Relaxed structures from a DFT study of Si substituting for Ru at the Σ5 (210)[001] symmetric tilt grain boundary in CsCl-type RuAl

They can include metastable forms and reference structures, such as a clean host or a free molecule. Learned potentials proposed many of the starting structures, and made any amorphous part.

A slab (Al102Ru101Si, net moment 0.1 μB), relaxed in r2SCAN with the first 36 atoms held:
204
Lattice="8.9491 0 0 0 13.3405 0 0 0 34.93" pbc="T T F"
Al 1.495 3.651 14.6
Al 4.478 3.651 14.6
Al 7.461 3.651 14.6
Ru 0.003 8.196 14.879
Ru 2.986 8.196 14.879
Ru 5.969 8.196 14.879
Ru 0.003 1.522 14.97
Ru 2.986 1.522 14.97
Ru 5.969 1.522 14.97
Al 1.495 12.817 15.51
Al 4.478 12.817 15.51
Al 7.461 12.817 15.51
Ru 1.495 6.225 15.707
Ru 4.478 6.225 15.707
Ru 7.461 6.225 15.707
Ru 0.003 10.901 16.637
Ru 2.986 10.901 16.637
Ru 5.969 10.901 16.637
Al 1.495 8.833 16.731
Al 4.478 8.833 16.731
Al 7.461 8.833 16.731
Al 1.495 2.046 16.805
Al 4.478 2.046 16.805
Al 7.461 2.046 16.805
Ru 0.003 4.036 16.999
Ru 2.986 4.036 16.999
Ru 5.969 4.036 16.999
Al 1.495 5.83 18.106
Al 4.478 5.83 18.106
Al 7.461 5.83 18.106
Al 1.495 12.474 18.094
Al 4.478 12.474 18.094
Al 7.461 12.474 18.094
Ru 0.003 7.904 18.471
Ru 2.986 7.904 18.471
Ru 5.969 7.904 18.471
Al 1.495 0.7 6.539
Al 4.478 0.7 6.539
Al 7.461 0.7 6.539
Al 1.495 7.336 6.501
Al 4.478 7.336 6.501
Al 7.461 7.336 6.501
Ru 0.003 5.449 7.019
Ru 2.986 5.449 7.019
Ru 5.969 5.449 7.019
Ru 0.003 12.149 7.021
Ru 2.986 12.149 7.021
Ru 5.969 12.149 7.021
Al 1.495 3.527 7.737
Al 4.478 3.527 7.737
Al 7.461 3.527 7.737
Al 1.495 10.204 7.706
Al 4.478 10.204 7.706
Al 7.461 10.204 7.706
Ru 0.003 1.567 8.327
Ru 2.986 1.567 8.327
Ru 5.969 1.567 8.327
Ru 0.003 8.225 8.272
Ru 2.986 8.225 8.272
Ru 5.969 8.225 8.272
Al 1.495 6.178 9.001
Al 4.478 6.178 9.001
Al 7.461 6.178 9.001
Al 1.495 12.86 9.025
Al 4.478 12.86 9.025
Al 7.461 12.86 9.025
Ru 0.003 4.186 9.703
Ru 2.986 4.186 9.703
Ru 5.969 4.186 9.704
Ru 0.003 10.868 9.674
Ru 2.986 10.868 9.674
Ru 5.969 10.868 9.674
Al 1.495 8.878 10.322
Al 4.478 8.878 10.322
Al 7.461 8.878 10.322
Al 1.495 2.233 10.42
Al 4.478 2.233 10.421
Al 7.461 2.233 10.421
Ru 0.004 0.225 11
Ru 2.986 0.225 11
Ru 5.97 0.225 11
Ru 0.004 6.863 10.974
Ru 2.987 6.863 10.974
Ru 5.97 6.863 10.974
Al 1.495 4.878 11.649
Al 4.478 4.878 11.65
Al 7.461 4.878 11.65
Al 1.495 11.549 11.64
Al 4.478 11.549 11.64
Al 7.461 11.549 11.64
Ru 0.004 9.561 12.335
Ru 2.986 9.561 12.335
Ru 5.97 9.561 12.336
Ru 0.004 2.964 12.468
Ru 2.987 2.964 12.468
Ru 5.97 2.963 12.469
Al 1.495 7.555 12.891
Al 4.478 7.555 12.891
Al 7.461 7.555 12.891
Al 1.495 0.893 12.957
Al 4.478 0.893 12.957
Al 7.461 0.893 12.957
Ru 0.003 12.207 13.644
Ru 2.986 12.207 13.644
Ru 5.969 12.207 13.644
Ru 0.004 5.592 13.729
Ru 2.986 5.592 13.729
Ru 5.97 5.592 13.73
Al 1.495 10.282 14.361
Al 4.478 10.282 14.361
Al 7.461 10.282 14.361
Ru 0.004 1.189 18.535
Ru 2.986 1.19 18.535
Ru 5.969 1.189 18.534
Al 1.495 3.236 19.2
Al 4.48 3.237 19.201
Al 7.459 3.237 19.201
Al 1.495 9.87 19.238
Al 4.481 9.866 19.248
Al 7.458 9.866 19.248
Ru 0.003 5.184 19.943
Ru 2.988 5.184 19.943
Ru 0.003 11.817 19.916
Ru 2.987 11.817 19.916
Ru 5.97 11.818 19.918
Ru 5.97 5.19 19.95
Al 1.495 0.509 20.577
Al 4.478 0.508 20.576
Al 7.461 0.508 20.576
Al 1.495 7.207 20.556
Al 4.48 7.206 20.566
Al 7.459 7.207 20.566
Ru 0.002 2.508 21.197
Ru 2.988 2.509 21.197
Ru 5.97 2.508 21.199
Ru 0.008 9.173 21.212
Ru 2.982 9.173 21.212
Ru 5.97 9.168 21.222
Al 1.495 4.484 21.921
Al 4.477 4.488 21.928
Al 7.462 4.487 21.928
Al 4.481 11.149 21.939
Al 7.458 11.149 21.939
Al 1.495 11.153 21.934
Ru 0.009 6.509 22.565
Ru 2.981 6.508 22.564
Ru 5.97 6.518 22.6
Ru 0.001 13.156 22.565
Ru 2.989 13.157 22.565
Ru 5.97 13.155 22.567
Al 1.495 1.828 23.195
Al 4.474 1.835 23.197
Al 7.466 1.834 23.198
Al 1.495 8.503 23.22
Al 4.448 8.505 23.201
Al 7.491 8.506 23.201
Ru 0.016 3.824 23.907
Ru 2.974 3.824 23.907
Ru 5.97 3.828 23.911
Ru 5.97 10.446 23.934
Ru 0.005 10.477 23.924
Ru 2.986 10.476 23.923
Al 1.495 5.833 24.527
Al 4.444 5.812 24.53
Al 7.496 5.812 24.53
Al 1.495 12.469 24.563
Al 4.487 12.474 24.572
Al 7.452 12.474 24.571
Ru 0.012 1.116 25.186
Ru 2.979 1.116 25.185
Ru 5.97 1.144 25.182
Ru 3.014 7.798 25.299
Ru 5.97 7.803 25.294
Ru 8.926 7.798 25.298
Al 4.418 3.087 25.85
Al 7.522 3.086 25.85
Al 1.495 3.093 25.88
Al 1.495 9.832 25.886
Al 4.462 9.851 25.908
Al 7.478 9.851 25.908
Ru 5.97 5.047 26.471
Ru 0.042 5.226 26.61
Ru 2.948 5.226 26.61
Ru 5.97 11.87 26.65
Ru 0.017 11.869 26.653
Ru 2.974 11.869 26.652
Si 1.496 7.19 27.127
Al 1.496 0.537 27.197
Al 4.486 0.517 27.169
Al 7.455 0.518 27.169
Ru 4.645 7.087 27.278
Ru 7.296 7.088 27.279
Ru 5.969 2.507 27.829
Ru 3.017 9.011 27.845
Ru 8.922 9.011 27.845
Ru 3.018 2.474 27.876
Ru 8.923 2.474 27.877
Ru 5.969 9.166 27.886
Al 1.496 4.292 28.421
Al 4.484 4.423 28.38
Al 7.456 4.422 28.381
Al 1.496 10.923 28.407
Al 4.44 11.017 28.421
Al 7.499 11.016 28.421
